Relaxed surfaces of CsCuS4 (P212121)

Miller indices refer to the conventional cell with roughly a = 5.3 Å, b = 8.9 Å, c = 13.5 Å. A slab's termination, or an adsorbate's site, needn't be the most stable one. Unless it was free, the lattice is the bulk crystal's, which may come from another functional.

A (001) slab (4 Cs, 4 Cu and 16 S atoms), relaxed in r2SCAN:
24
Lattice="5.2397 0 0 0 8.9214 0 0 0 27.7507" pbc="T T F"
S 0.75 3.14 8.338
Cs 1.735 8.235 8.435
S 3.531 5.236 8.984
S 4.591 1.822 9.202
S 0.295 4.974 9.299
Cu 2.757 3.143 9.504
Cu 0.138 1.323 11.313
S 1.971 2.635 11.634
S 2.923 8.379 11.621
S 0.902 8.156 11.873
S 3.371 1.348 12.506
Cs 4.364 5.142 12.599
Cs 0.876 0.681 15.152
S 1.869 5.809 15.245
S 4.337 3.695 15.877
S 2.316 3.918 16.13
S 3.269 7.096 16.117
Cu 5.102 5.783 16.437
Cu 2.483 7.604 18.247
S 4.945 0.513 18.451
S 0.649 6.283 18.548
S 1.709 0.775 18.767
Cs 3.505 3.775 19.316
S 4.49 7.601 19.413

A (011) slab (8 Cs, 8 Cu and 32 S atoms), relaxed in r2SCAN:
48
Lattice="5.2397 0 0 0 16.4009 0 0 0 31.4883" pbc="T T F"
Cs 4.244 0.869 8.642
S 4.249 13.676 8.714
S 2.244 13.533 9.063
S 0.987 3.324 10.07
S 2.966 3.839 10.075
S 1.75 15.322 10.113
Cs 3.531 10.714 10.785
Cu 4.987 14.336 10.775
S 4.697 6.969 10.961
Cu 0.233 4.886 11.577
S 3.182 15.433 11.648
S 0.864 8.314 11.691
S 3.466 3.871 12.138
Cu 2.875 7.308 12.3
S 0.565 12.938 12.413
S 2.055 5.227 12.912
Cs 0.975 1.446 13.253
Cu 2.383 14.007 13.289
S 0.399 8.501 13.773
S 3.622 8.866 13.811
S 4.401 13.076 13.977
S 4.855 14.943 14.864
S 1.618 14.824 15.285
Cs 4.352 5.813 15.608
Cs 1.732 11.172 15.88
S 4.238 2.161 16.203
S 2.235 2.042 16.624
S 1.781 3.909 17.512
S 1.002 8.119 17.677
S 3.019 8.484 17.716
Cu 5.002 2.979 18.199
Cs 3.595 15.539 18.235
S 4.675 11.758 18.576
S 3.185 4.047 19.075
Cu 0.255 9.677 19.188
S 0.846 13.114 19.35
S 0.562 1.552 19.841
S 3.484 8.671 19.797
Cu 2.853 12.099 19.911
S 2.077 10.016 20.527
Cu 2.367 2.649 20.714
Cs 0.911 6.271 20.704
S 4.37 1.663 21.375
S 0.346 13.146 21.413
S 3.606 13.661 21.419
S 4.864 3.452 22.425
S 1.63 3.31 22.774
Cs 1.624 16.116 22.846

A (120) slab (16 Cs, 16 Cu and 64 S atoms), relaxed in r2SCAN with the first 48 atoms held:
96
Lattice="13.7627 0 0 0 13.7622 0 0 0 31.6789" pbc="T T F"
Cu 9.648 6.024 12.464
S 3.467 12.521 12.6
Cu 2.497 0.857 12.694
Cs 1.563 4.636 12.701
S 6.569 5.834 12.652
S 12.947 1.048 13.081
S 1.04 8.225 13.299
Cs 5.55 9.126 13.342
S 9.401 8.122 13.406
S 11.343 8.915 13.514
S 8.102 4.847 13.748
S 4.876 5.537 13.764
S 3.263 11.728 14.534
S 6.489 12.418 14.518
S 0.022 2.034 14.768
S 1.964 1.241 14.876
Cs 5.815 2.245 14.94
S 10.325 1.344 14.983
S 12.18 7.929 15.202
Cu 8.867 7.738 15.589
Cs 9.802 11.517 15.581
S 4.796 12.715 15.63
S 7.898 5.64 15.682
Cu 1.716 12.905 15.818
Cu 5.659 6.024 15.861
S 2.579 5.834 16.049
S 13.24 12.521 15.997
Cu 12.27 0.857 16.09
Cs 11.336 4.636 16.098
S 8.958 1.048 16.477
S 10.813 8.225 16.696
Cs 1.56 9.126 16.739
S 5.411 8.122 16.803
S 7.353 8.915 16.911
S 4.112 4.847 17.145
S 0.886 5.537 17.161
S 13.036 11.728 17.931
S 2.499 12.418 17.915
S 9.795 2.034 18.165
S 11.737 1.241 18.273
Cs 1.825 2.245 18.336
S 6.335 1.344 18.38
S 8.19 7.929 18.598
Cu 4.878 7.738 18.985
Cs 5.812 11.517 18.978
S 0.806 12.715 19.026
S 3.908 5.64 19.079
Cu 11.489 12.905 19.215
S 7.138 13.247 7.629
S 4.561 1.614 8.244
Cs 4.238 11.683 8.925
Cu 6.326 0.656 9.232
Cu 8.508 13.151 9.197
S 10.867 5.56 9.369
S 3.185 1.296 9.671
Cs 9.805 8.983 9.759
S 13.257 8.413 10.07
S 1.418 9.18 10.177
S 9.038 5.614 10.323
S 10.008 12.693 10.618
S 12.14 4.616 10.696
S 7.041 11.312 11.247
S 5.985 1.099 11.394
S 4.048 2.065 11.423
S 0.544 1.321 11.585
Cs 9.576 2.327 11.57
S 2.339 8.092 11.687
S 8.924 11.516 11.959
Cu 12.845 7.767 12.171
Cs 13.69 11.528 12.256
Cu 5.739 12.849 12.381
S 11.912 5.668 12.472
S 9.226 12.549 19.207
Cu 1.636 5.968 19.298
Cs 7.448 4.647 19.423
Cu 8.293 0.886 19.508
S 12.214 4.635 19.719
S 5.036 1.211 19.992
S 6.831 8.202 20.094
Cs 11.561 9.208 20.109
S 1.39 7.98 20.285
S 3.327 8.946 20.256
S 0.334 4.431 20.432
S 8.997 11.497 20.983
S 11.13 5.812 21.061
S 12.1 12.495 21.356
S 5.957 2.299 21.502
S 7.881 1.532 21.609
Cs 11.333 2.102 21.92
S 4.19 8.178 22.008
S 10.27 12.442 22.31
Cu 1.049 7.537 22.447
Cu 12.629 6.27 22.482
Cs 3.137 4.802 22.754
S 2.814 8.495 23.435
S 0.237 6.366 24.05

A (012) slab (8 Cs, 8 Cu and 32 S atoms), relaxed in r2SCAN with the first 22 atoms held:
48
Lattice="5.2397 0 0 0 22.5336 0 0 0 29.3594" pbc="T T F"
Cu 2.443 1.314 12.362
S 4.618 16.352 12.622
S 0.787 17.898 12.812
S 0.94 12.666 13.043
S 2.95 13.046 12.962
S 4.453 0.615 13.309
S 4.91 2.664 13.644
S 4.299 6.573 13.639
Cu 2.797 17.159 13.729
Cu 0.177 14.63 13.942
S 1.679 2.682 14.033
S 2.29 6.591 14.027
S 1.833 8.641 14.362
S 3.56 19.123 14.628
S 0.33 18.743 14.71
S 3.407 13.891 14.859
S 1.998 15.437 15.05
Cu 5.063 7.942 15.31
Cs 1.727 22.014 15.721
S 3.242 9.218 15.809
Cs 3.513 4.473 16.551
Cs 0.893 11.847 16.568
S 4.276 21.966 8.222
S 2.282 22.026 8.619
S 1.822 1.524 8.878
Cu 5.051 0.85 9.825
S 3.241 2.131 10.353
Cs 0.766 4.383 11.044
Cs 3.521 20.007 11.11
S 0.618 0.046 11.862
Cs 4.323 9.926 12.295
S 0.596 7.159 17.335
Cs 4.131 17.24 17.449
Cu 2.399 8.455 17.823
S 4.686 1.034 18.029
S 0.844 2.576 18.264
S 1.038 19.847 18.437
S 3.05 20.296 18.375
S 4.41 7.776 18.753
S 4.885 9.819 19.117
Cu 2.86 1.816 19.164
Cu 0.258 21.808 19.385
S 1.654 9.825 19.493
S 3.622 3.806 20.056
S 0.366 3.311 20.204
S 3.481 21.112 20.281
S 2.088 0.108 20.461
Cs 1.635 6.427 20.895
